Relaxed structures: Pmn21 Cu2ZnSiS4(010) on P63/mmc CaIn2P2(0001)

2 cells of Cu2ZnSiS4(010) on 6 of CaIn2P2(0001), with [100] along [1-100]; the film is strained by −0.7% and −4.0% in the plane and +2.4% along its normal. The learned potential PET-MAD placed the film on the substrate, for up to three pairs of terminations. DFT then relaxed up to 6 Å on each side of the interface, with the rest of the substrate held and the rest of the film rigid, and the same atoms of each slab alone.

The interface (18 Ca, 24 Cu, 36 In, 36 P, 48 S, 12 Si and 12 Zn atoms), relaxed in r2SCAN+rVV10:
186
Lattice="0 6.9899 0 -12.1068 0 0 0 0 57.6" pbc="T T F"
In -10.089 1.164 7.039
In -6.054 1.164 7.039
In -2.018 1.164 7.039
In -8.072 4.659 7.039
In -4.036 4.659 7.039
In 0 4.659 7.039
P -8.07 2.332 8.295
P -4.035 2.332 8.295
P 0.001 2.332 8.295
P -10.088 5.827 8.295
P -6.053 5.827 8.295
P -2.017 5.827 8.295
Ca -12.105 0.003 10.023
Ca -8.069 0.003 10.023
Ca -4.034 0.003 10.023
Ca -10.087 3.498 10.023
Ca -6.052 3.498 10.023
Ca -2.016 3.498 10.023
P -10.089 1.165 11.84
P -6.053 1.165 11.84
P -2.018 1.165 11.84
P -8.071 4.66 11.84
P -4.036 4.66 11.84
P 0 4.66 11.84
In -8.071 2.33 13.017
In -4.036 2.33 13.017
In 0 2.33 13.017
In -10.089 5.825 13.017
In -6.053 5.825 13.017
In -2.018 5.825 13.017
In -8.071 2.33 15.797
In -4.036 2.33 15.797
In 0 2.33 15.797
In -10.089 5.825 15.797
In -6.053 5.825 15.797
In -2.018 5.825 15.797
P -10.089 1.165 16.974
P -6.053 1.165 16.974
P -2.018 1.165 16.974
P -8.071 4.66 16.974
P -4.036 4.66 16.974
P 0 4.66 16.974
Ca -8.071 0 18.762
Ca -4.036 0 18.762
Ca 0 0 18.762
Ca -10.089 3.495 18.762
Ca -6.053 3.495 18.762
Ca -2.018 3.495 18.762
P -8.071 2.33 20.551
P -4.036 2.33 20.551
P 0 2.33 20.551
P -10.089 5.825 20.551
P -6.053 5.825 20.551
P -2.018 5.825 20.551
In -10.089 1.165 21.728
In -6.053 1.165 21.728
In -2.018 1.165 21.728
In -8.071 4.66 21.728
In -4.036 4.66 21.728
In 0 4.66 21.728
In -10.089 1.165 24.508
In -6.053 1.165 24.508
In -2.018 1.165 24.508
In -8.071 4.66 24.508
In -4.036 4.66 24.508
In 0 4.66 24.508
P -8.071 2.33 25.684
P -4.036 2.33 25.684
P 0 2.33 25.684
P -10.089 5.825 25.684
P -6.053 5.825 25.684
P -2.018 5.825 25.684
Ca -6.046 3.456 27.431
Ca -8.07 0.021 27.48
Ca -4.029 0.031 27.467
Ca -10.086 3.506 27.489
Ca -2.015 3.498 27.489
Ca -12.096 6.935 27.484
P -8.022 4.656 29.132
P -4.079 4.654 29.141
P -2.003 1.115 29.213
P -10.086 1.101 29.285
P -6.009 1.262 29.392
P -12.078 4.684 29.398
In 0 2.291 30.235
In -6.046 5.86 30.194
In -8.152 2.393 30.439
In -2.144 5.782 30.467
In -3.893 2.436 30.653
In -9.951 5.753 30.703
S -0.378 2.482 32.889
Cu -2.671 2.566 32.89
Cu -8.718 5.96 32.925
S -6.434 6.042 32.882
S -6.307 2.49 32.981
Cu -8.52 2.605 33.032
Cu -2.474 5.92 33.033
S -0.256 6.11 32.954
S -9.562 0.825 33.948
S -3.509 0.715 33.95
Si -11.701 0.799 34.019
Si -5.647 0.761 33.987
Zn -11.703 4.293 34.179
Zn -5.647 4.287 34.236
S -3.341 4.242 34.295
S -9.394 4.28 34.309
S -6.357 0.725 35.998
S -0.306 0.824 36.025
Zn -8.673 0.782 36.08
Zn -2.624 0.764 36.084
Si -8.683 4.269 36.314
S -6.548 4.257 36.341
Si -2.625 4.261 36.299
S -0.49 4.282 36.301
Cu -5.582 2.439 37.302
Cu -11.621 2.51 37.33
Cu -5.566 6.05 37.331
Cu -11.64 6.081 37.305
S -9.38 2.569 37.393
S -3.335 2.561 37.38
S -9.392 5.978 37.379
S -3.325 5.96 37.385
S -6.356 2.452 39.459
S -0.303 2.452 39.459
Cu -8.61 2.562 39.527
Cu -2.556 2.562 39.527
Cu -8.615 5.97 39.525
Cu -2.562 5.97 39.525
S -6.359 6.085 39.461
S -0.306 6.085 39.461
S -9.572 0.773 40.539
S -3.518 0.773 40.539
Si -11.701 0.773 40.565
Si -5.648 0.773 40.565
Zn -11.732 4.268 40.72
Zn -5.679 4.268 40.72
S -9.41 4.268 40.814
S -3.356 4.268 40.814
S -6.381 0.774 42.566
S -0.328 0.774 42.566
Zn -8.702 0.774 42.666
Zn -2.648 0.774 42.666
Si -8.677 4.269 42.816
S -6.546 4.268 42.846
Si -2.623 4.269 42.816
S -0.493 4.268 42.846
Cu -11.638 2.475 43.858
Cu -5.585 2.475 43.858
S -9.383 2.591 43.923
S -3.33 2.591 43.923
S -9.386 5.947 43.922
S -3.332 5.947 43.922
Cu -11.639 6.062 43.858
Cu -5.585 6.062 43.858
S -6.369 2.49 45.981
S -0.316 2.49 45.981
S -6.373 6.059 45.981
S -0.319 6.059 45.981
Cu -8.617 2.592 46.078
Cu -2.564 2.592 46.078
Cu -8.621 5.946 46.075
Cu -2.568 5.946 46.075
Si -11.715 0.778 47.026
S -9.585 0.776 47.039
Si -5.661 0.778 47.026
S -3.531 0.776 47.039
Zn -11.714 4.275 47.306
Zn -5.66 4.275 47.306
S -9.392 4.272 47.404
S -3.339 4.272 47.404
S -6.446 0.778 49.001
S -0.392 0.778 49.001
Zn -8.816 0.781 49.222
Zn -2.762 0.781 49.222
Si -8.707 4.274 49.45
S -6.555 4.271 49.46
Si -2.653 4.274 49.45
S -0.502 4.271 49.46
Cu -11.357 2.471 49.832
Cu -5.303 2.471 49.832
Cu -11.361 6.073 49.829
Cu -5.308 6.073 49.829
S -9.319 2.587 50.583
S -3.266 2.587 50.583
S -9.322 5.962 50.579
S -3.269 5.962 50.579

The strained slab of Pmn21 Cu2ZnSiS4(010) alone (24 Cu, 48 S, 12 Si and 12 Zn atoms), relaxed in r2SCAN+rVV10:
96
Lattice="0 6.9899 0 -12.1068 0 0 0 0 32" pbc="T T F"
S -6.277 2.468 7.116
S -0.223 2.468 7.116
S -6.276 6.066 7.115
S -0.223 6.066 7.115
Cu -8.336 2.558 7.823
Cu -2.283 2.558 7.823
Cu -8.336 5.975 7.822
Cu -2.282 5.975 7.822
Si -11.722 0.772 8.243
S -9.566 0.771 8.239
Si -5.668 0.772 8.243
S -3.512 0.771 8.239
Zn -11.792 4.267 8.458
Zn -5.738 4.267 8.458
S -9.442 4.267 8.666
S -3.389 4.267 8.666
S -6.341 0.771 10.287
S -0.288 0.771 10.287
Zn -8.658 0.772 10.387
Zn -2.604 0.772 10.387
S -6.535 4.266 10.631
S -0.482 4.266 10.631
Si -8.667 4.266 10.654
Si -2.613 4.266 10.654
Cu -11.624 2.457 11.614
Cu -5.571 2.457 11.614
Cu -11.626 6.075 11.615
Cu -5.572 6.075 11.615
S -9.378 2.556 11.703
S -3.325 2.556 11.703
S -9.38 5.977 11.702
S -3.326 5.977 11.702
S -6.338 2.448 13.768
S -0.285 2.448 13.768
Cu -8.591 2.558 13.836
Cu -2.538 2.558 13.836
Cu -8.597 5.966 13.833
Cu -2.544 5.966 13.833
S -6.341 6.081 13.77
S -0.288 6.081 13.77
S -9.553 0.769 14.848
S -3.5 0.769 14.848
Si -11.683 0.769 14.874
Si -5.63 0.769 14.874
Zn -11.714 4.264 15.029
Zn -5.661 4.264 15.029
S -9.391 4.263 15.123
S -3.338 4.263 15.123
S -6.363 0.77 16.875
S -0.31 0.77 16.875
Zn -8.684 0.77 16.975
Zn -2.63 0.77 16.975
Si -8.658 4.265 17.124
Si -2.605 4.265 17.124
S -6.528 4.264 17.155
S -0.475 4.264 17.155
Cu -11.62 2.471 18.166
Cu -5.566 2.471 18.166
S -9.365 2.587 18.232
S -3.312 2.587 18.232
S -9.367 5.942 18.23
S -3.314 5.942 18.23
Cu -11.621 6.058 18.166
Cu -5.567 6.058 18.166
S -6.351 2.486 20.29
S -0.297 2.486 20.29
S -6.354 6.055 20.29
S -0.301 6.055 20.29
Cu -8.599 2.588 20.387
Cu -2.545 2.588 20.387
Cu -8.603 5.942 20.383
Cu -2.55 5.942 20.383
Si -11.697 0.774 21.334
S -9.566 0.772 21.348
Si -5.643 0.774 21.334
S -3.513 0.772 21.348
Zn -11.696 4.271 21.615
Zn -5.642 4.271 21.615
S -9.374 4.268 21.713
S -3.321 4.268 21.713
S -6.427 0.774 23.309
S -0.374 0.774 23.309
Zn -8.797 0.777 23.531
Zn -2.744 0.777 23.531
Si -8.688 4.27 23.759
S -6.537 4.267 23.768
Si -2.635 4.27 23.759
S -0.484 4.267 23.768
Cu -11.339 2.467 24.141
Cu -5.285 2.467 24.141
Cu -11.343 6.069 24.138
Cu -5.289 6.069 24.138
S -9.301 2.583 24.891
S -3.248 2.583 24.891
S -9.304 5.958 24.888
S -3.251 5.958 24.888
